Relaxed surfaces of ThInAu (F-43m)

Miller indices refer to the conventional cell with roughly a = 6.9 Å. A slab's termination, or an adsorbate's site, needn't be the most stable one. Unless it was free, the lattice is the bulk crystal's, which may come from another functional.

A (111) slab (4 Au, 4 In and 4 Th atoms), relaxed in r2SCAN with the first 6 atoms held:
12
Lattice="4.8751 0 0 -2.4375 4.2219 0 0 0 29.5517" pbc="T T F"
In 2.438 1.407 11.79
Au 0 0 12.786
Th 0 2.815 13.781
In 0 0 15.771
Au 0 2.815 16.766
Th 2.438 1.407 17.761
In 0 2.815 8.095
Au 2.438 1.407 8.821
Th 0 0 9.778
In 0 2.815 19.716
Au 2.438 1.407 20.845
Th 0 0 21.601

A (100) slab (10 Au, 10 In and 10 Th atoms), relaxed in r2SCAN:
30
Lattice="6.8944 0 0 0 6.8944 0 0 0 32.856" pbc="T T F"
Au 1.724 5.171 8.397
In 3.502 0.055 9.493
In 6.84 3.392 9.493
Th 6.742 0.152 9.602
Th 3.599 3.295 9.602
Au 1.724 1.724 11.277
Au 5.171 5.171 11.277
Th 3.452 0.004 12.986
In 6.891 0.003 12.983
In 3.451 3.444 12.983
Th 6.89 3.443 12.986
Au 5.171 1.724 14.705
Au 1.724 5.171 14.694
Th 0.007 0 16.428
In 3.45 0 16.428
Th 3.44 3.447 16.428
In 6.892 3.447 16.428
Au 1.724 1.724 18.162
Au 5.171 5.171 18.151
In 3.451 3.45 19.873
Th 6.89 3.451 19.87
Th 3.452 6.89 19.87
In 6.891 6.891 19.873
Au 5.171 1.724 21.579
Au 1.724 5.171 21.579
Th 3.599 3.6 23.254
Th 6.742 6.742 23.254
In 6.84 3.502 23.363
In 3.502 6.839 23.363
Au 1.724 1.724 24.459

A (110) slab (6 Au, 6 In and 6 Th atoms), relaxed in r2SCAN:
18
Lattice="4.8751 0 0 0 6.8944 0 0 0 27.8077" pbc="T T F"
Th 0 6.833 7.799
Au 2.438 1.616 7.945
In 0 3.249 7.866
Th 2.438 3.498 10.243
Au 0 5.233 10.238
In 2.438 0.025 10.285
Th 0 0.078 12.684
Au 2.438 1.798 12.691
In 0 3.524 12.68
In 2.438 0.077 15.127
Th 2.438 3.525 15.124
Au 0 5.245 15.117
In 0 3.473 17.523
Th 0 0.051 17.565
Au 2.438 1.786 17.57
Au 0 5.063 19.862
In 2.438 6.696 19.942
Th 2.438 3.386 20.009

A (331) slab (10 Au, 10 In and 10 Th atoms), relaxed in r2SCAN with the first 12 atoms held:
30
Lattice="4.8751 0 0 2.4375 10.625 0 0 0 30.646" pbc="T T F"
In 4.875 4.474 12.555
Au 2.438 2.796 12.95
Th 4.875 1.118 13.346
In 2.438 8.388 14.137
Au 4.875 6.711 14.532
Th 2.438 5.033 14.928
In 2.438 1.678 15.718
Au 0 0 16.114
Th 4.875 8.947 16.509
In 4.875 5.592 17.3
Au 2.438 3.914 17.696
Th 4.875 2.237 18.091
In 4.875 2.993 8.158
Au 2.438 1.472 8.425
Th 2.438 10.398 8.615
In 2.438 7.135 9.404
Au 4.875 5.549 9.765
Th 2.438 3.894 10.168
In 2.437 0.501 11.044
Au 2.437 9.487 11.381
Th 4.875 7.799 11.734
In 2.438 9.544 18.897
Au 4.875 7.857 19.277
Th 2.438 6.164 19.643
In 2.438 2.715 20.419
Au 4.875 1.041 20.968
Th 4.875 10 21.259
In 4.875 6.586 22.046
Au 2.438 4.912 22.292
Th 4.875 3.356 22.739
